Relaxed structures: C2/c NdNbO4(110) on Fm-3m BaTe(100)

3 cells of NdNbO4(110) on 4 of BaTe(100), with [1-12] along [001]; the film is strained by +3.5% and −1.7% in the plane and −0.7% along its normal. The learned potential PET-MAD placed the film on the substrate, for up to three pairs of terminations. DFT then relaxed up to 6 Å on each side of the interface, with the rest of the substrate held and the rest of the film rigid, and the same atoms of each slab alone.

The interface (24 Ba, 24 Nb, 24 Nd, 96 O and 24 Te atoms), relaxed in r2SCAN+rVV10:
192
Lattice="4.9642 4.9642 0 -9.9285 9.9285 0 0 0 53.76" pbc="T T F"
Te 0.005 0.005 7.38
Te -4.959 4.969 7.38
Te 0.005 4.969 7.38
Te -4.959 9.933 7.38
Ba -2.476 2.485 7.459
Ba -7.44 7.449 7.459
Ba -2.476 7.449 7.459
Ba -7.44 12.414 7.459
Ba 0.006 0.006 10.86
Te -2.478 2.489 10.881
Te 2.486 2.489 10.881
Ba -4.958 4.97 10.86
Ba 0.006 4.97 10.86
Te -7.442 7.453 10.881
Te -2.478 7.453 10.881
Ba -4.958 9.934 10.86
Te 0 0 14.382
Ba -2.482 2.482 14.382
Ba 2.482 2.482 14.382
Te -4.964 4.964 14.382
Te 0 4.964 14.382
Ba -7.446 7.446 14.382
Ba -2.482 7.446 14.382
Te -4.964 9.928 14.382
Ba 0 0 17.892
Te -2.482 2.482 17.892
Te 2.482 2.482 17.892
Ba -4.964 4.964 17.892
Ba 0 4.964 17.892
Te -7.446 7.446 17.892
Te -2.482 7.446 17.892
Ba -4.964 9.928 17.892
Te -0.075 4.875 21.363
Te -4.917 4.986 21.389
Ba 2.425 7.337 21.371
Ba -7.404 7.506 21.437
Ba -2.476 7.511 21.439
Ba -7.43 12.347 21.371
Te -4.9 9.984 21.461
Te -4.982 14.862 21.491
Ba -4.842 5.019 24.744
Te 2.377 2.403 24.815
Ba -0.294 4.718 24.827
Te 2.199 7.201 24.921
Te -2.298 7.507 24.975
Te -7.079 7.706 24.993
Ba -5.045 14.793 25.116
Ba -4.544 10.27 25.897
O -0.588 4.834 27.468
O -2.528 9.949 27.645
O -9.06 10.014 27.578
Nd 2.226 2.228 27.918
Nd 0.645 7.086 27.877
O -5.32 12.183 27.889
Nd -6.184 7.131 27.977
O -2.064 2.072 28.431
O -3.875 7.102 28.359
O -5.251 9.364 28.43
O -3.478 4.315 28.459
O 3.173 4.297 28.565
Nb -1.218 3.707 28.822
Nb -4.598 13.689 28.79
Nb -2.878 8.605 28.875
O -1.199 7.815 29.145
O 0.431 2.893 29.238
O -7.891 7.911 29.241
O -5.779 5.798 29.828
O 0.889 5.868 29.801
O -7.343 10.887 29.795
Nb -3.996 5.247 30.042
Nb 2.647 5.28 30.126
Nb -5.662 10.15 30.111
O -1.686 4.579 30.452
O -3.418 9.48 30.491
O -5.025 14.511 30.492
O -4.875 11.665 30.946
O -3.191 6.683 31.009
O -1.533 1.709 31.13
O -5.968 8.725 31.247
O 0.691 8.781 31.203
Nd 0.855 1.78 31.345
O 2.318 3.843 31.264
Nd -0.793 6.737 31.325
Nd -2.493 11.678 31.344
Nd -2.403 3.302 32.622
Nd -4.056 8.215 32.625
Nd -5.712 13.221 32.604
O -5.523 6.168 32.674
O 1.09 6.179 32.681
O -7.154 11.12 32.661
O 0.026 3.202 33.06
O -1.628 8.166 33.06
O -3.283 13.131 33.06
O 0.247 0.467 33.396
O -1.408 5.431 33.396
O -3.063 10.396 33.396
Nb 0.794 4.785 33.863
Nb -7.48 9.75 33.863
Nb -0.861 9.75 33.863
O -4.125 4.191 34.177
O 2.494 4.191 34.177
O -5.78 9.155 34.177
O -1.944 2.093 34.658
O -3.598 7.057 34.658
O -5.253 12.021 34.658
Nb -0.242 1.494 34.968
Nb -1.897 6.458 34.968
Nb -3.552 11.422 34.968
O 0.304 5.81 35.436
O -7.97 10.775 35.436
O -1.351 10.775 35.436
O 0.527 3.075 35.775
O -7.747 8.039 35.775
O -1.128 8.039 35.775
Nd 2.963 2.997 36.207
O -2.272 5.11 36.181
O 4.347 5.11 36.181
Nd -5.311 7.961 36.207
Nd 1.308 7.962 36.207
O -3.927 10.075 36.181
O -1.712 2.427 37.525
Nd -0.33 4.535 37.498
O -3.367 7.391 37.525
Nd -8.604 9.5 37.498
Nd -1.985 9.5 37.498
O -5.022 12.355 37.525
O 2.109 4.457 37.932
O -6.165 9.422 37.932
O 0.454 9.422 37.932
O -5.944 6.687 38.268
O 0.675 6.687 38.268
O -7.599 11.651 38.268
Nb -3.742 6.041 38.735
Nb 2.877 6.041 38.735
Nb -5.397 11.005 38.735
O -0.388 0.482 39.049
O -2.043 5.446 39.049
O -3.698 10.41 39.049
O 0.139 3.348 39.53
O -8.135 8.313 39.53
O -1.516 8.313 39.53
Nb 1.84 2.749 39.84
Nb -6.434 7.713 39.84
Nb 0.185 7.713 39.84
O -4.233 7.066 40.308
O 2.386 7.066 40.308
O -5.888 12.03 40.308
O -4.009 4.33 40.647
O 2.61 4.33 40.647
O -5.664 9.294 40.647
Nd -1.573 4.253 41.079
O -0.189 6.366 41.054
Nd -3.228 9.217 41.079
O -8.463 11.33 41.054
O -1.844 11.33 41.054
Nd -4.883 14.181 41.079
Nd -4.838 5.77 42.445
Nd 1.781 5.77 42.445
Nd -6.493 10.734 42.445
O 0.322 3.691 42.501
O -7.951 8.655 42.501
O -1.332 8.655 42.501
O -0.799 0.84 42.786
O -2.454 5.804 42.786
O -4.109 10.768 42.786
O -2.255 2.989 43.347
O -3.91 7.953 43.347
O -5.564 12.917 43.347
Nb -0.033 2.325 43.689
Nb -1.688 7.289 43.689
Nb -3.342 12.253 43.689
O 0.027 6.543 44.01
O -8.247 11.507 44.01
O -1.628 11.507 44.01
O -4.419 4.675 44.632
O 2.2 4.675 44.632
O -6.074 9.639 44.632
Nb -2.743 3.841 45.026
Nb -4.398 8.805 45.026
Nb -6.053 13.769 45.026
O -0.477 3.242 45.274
O -2.131 8.207 45.274
O -3.786 13.171 45.274
O -0.246 0.397 45.736
O -1.9 5.361 45.736
O -3.555 10.325 45.736
Nd 0.411 5.425 45.922
Nd -7.863 10.389 45.922
Nd -1.244 10.389 45.922
O -4.986 7.569 46.237
O 1.633 7.569 46.237
O -6.641 12.534 46.237

The strained slab of C2/c NdNbO4(110) alone (24 Nb, 24 Nd and 96 O atoms), relaxed in r2SCAN+rVV10:
144
Lattice="4.9642 4.9642 0 -9.9285 9.9285 0 0 0 32" pbc="T T F"
O -0.653 5.016 6.728
O -8.926 9.98 6.727
O -2.306 9.981 6.726
Nd -6.045 7.1 7.105
Nd 0.572 7.099 7.106
Nd -7.7 12.063 7.106
O -2.086 2.265 7.189
O -3.74 7.231 7.185
O -5.395 12.193 7.188
O -3.518 4.364 7.684
O 3.102 4.364 7.684
O -5.172 9.329 7.684
Nb -1.237 3.761 7.927
Nb -2.892 8.726 7.925
Nb -4.546 13.69 7.926
O 0.439 2.929 8.332
O -7.834 7.894 8.331
O -1.216 7.894 8.331
O -5.671 5.979 8.975
O 0.947 5.978 8.976
O -7.326 10.942 8.976
Nb -3.949 5.234 9.287
Nb 2.67 5.235 9.286
Nb -5.603 10.199 9.286
O -1.731 4.608 9.617
O -3.385 9.573 9.616
O -5.04 14.537 9.617
O -1.526 1.791 10.14
O -3.181 6.755 10.14
O -4.835 11.72 10.14
O 2.32 3.843 10.446
O -5.954 8.807 10.446
O 0.665 8.807 10.446
Nd 0.849 1.804 10.486
Nd -0.806 6.768 10.486
Nd -2.46 11.732 10.486
Nd -2.378 3.298 11.778
O -5.501 6.196 11.828
O 1.118 6.196 11.828
Nd -4.033 8.262 11.778
O -7.156 11.16 11.828
Nd -5.688 13.227 11.778
O 0.041 3.232 12.219
O -1.614 8.196 12.219
O -3.269 13.161 12.219
O 0.261 0.497 12.556
O -1.393 5.462 12.556
O -3.048 10.426 12.556
Nb 0.808 4.816 13.022
Nb -7.466 9.78 13.022
Nb -0.846 9.78 13.022
O -4.111 4.221 13.336
O 2.508 4.221 13.336
O -5.766 9.185 13.336
O -1.929 2.123 13.817
O -3.584 7.087 13.817
O -5.239 12.052 13.817
Nb -0.228 1.524 14.128
Nb -1.883 6.488 14.128
Nb -3.538 11.452 14.128
O 0.318 5.84 14.596
O -7.956 10.805 14.596
O -1.337 10.805 14.596
O 0.542 3.104 14.934
O -7.732 8.069 14.934
O -1.113 8.069 14.934
O -2.257 5.14 15.341
O 4.362 5.14 15.341
O -3.912 10.105 15.341
Nd 2.977 3.027 15.367
Nd -5.296 7.992 15.367
Nd 1.323 7.992 15.367
O -1.698 2.457 16.684
Nd -0.316 4.566 16.657
O -3.353 7.421 16.684
Nd -8.589 9.53 16.657
Nd -1.97 9.53 16.657
O -5.008 12.385 16.684
O 2.123 4.487 17.091
O -6.151 9.452 17.091
O 0.469 9.452 17.091
O -5.93 6.717 17.428
O 0.689 6.717 17.428
O -7.585 11.681 17.428
Nb -3.728 6.071 17.895
Nb 2.891 6.071 17.895
Nb -5.383 11.035 17.895
O -0.374 0.512 18.208
O -2.028 5.476 18.208
O -3.683 10.44 18.208
O 0.153 3.378 18.689
O -8.12 8.343 18.689
O -1.501 8.343 18.689
Nb 1.855 2.779 19
Nb -6.419 7.743 19
Nb 0.2 7.743 19
O -4.218 7.096 19.468
O 2.401 7.096 19.468
O -5.873 12.06 19.468
O -3.995 4.36 19.806
O 2.624 4.36 19.806
O -5.65 9.324 19.806
Nd -1.559 4.283 20.239
O -0.175 6.396 20.213
Nd -3.214 9.247 20.239
O -8.449 11.36 20.213
O -1.83 11.36 20.213
Nd -4.868 14.211 20.239
Nd -4.824 5.8 21.604
Nd 1.795 5.8 21.604
Nd -6.479 10.764 21.604
O 0.337 3.721 21.66
O -7.937 8.685 21.66
O -1.318 8.685 21.66
O -0.785 0.87 21.945
O -2.44 5.834 21.945
O -4.094 10.798 21.945
O -2.24 3.019 22.506
O -3.895 7.983 22.506
O -5.55 12.947 22.506
Nb -0.019 2.355 22.849
Nb -1.673 7.319 22.849
Nb -3.328 12.283 22.849
O 0.041 6.573 23.169
O -8.232 11.537 23.169
O -1.613 11.537 23.169
O -4.405 4.705 23.791
O 2.214 4.705 23.791
O -6.06 9.669 23.791
Nb -2.729 3.871 24.186
Nb -4.384 8.835 24.186
Nb -6.038 13.799 24.186
O -0.462 3.272 24.433
O -2.117 8.236 24.433
O -3.772 13.201 24.433
O -0.231 0.427 24.895
O -1.886 5.391 24.895
O -3.541 10.355 24.895
Nd 0.425 5.455 25.082
Nd -7.849 10.419 25.082
Nd -1.23 10.419 25.082
O -4.971 7.599 25.396
O 1.647 7.599 25.396
O -6.626 12.564 25.396
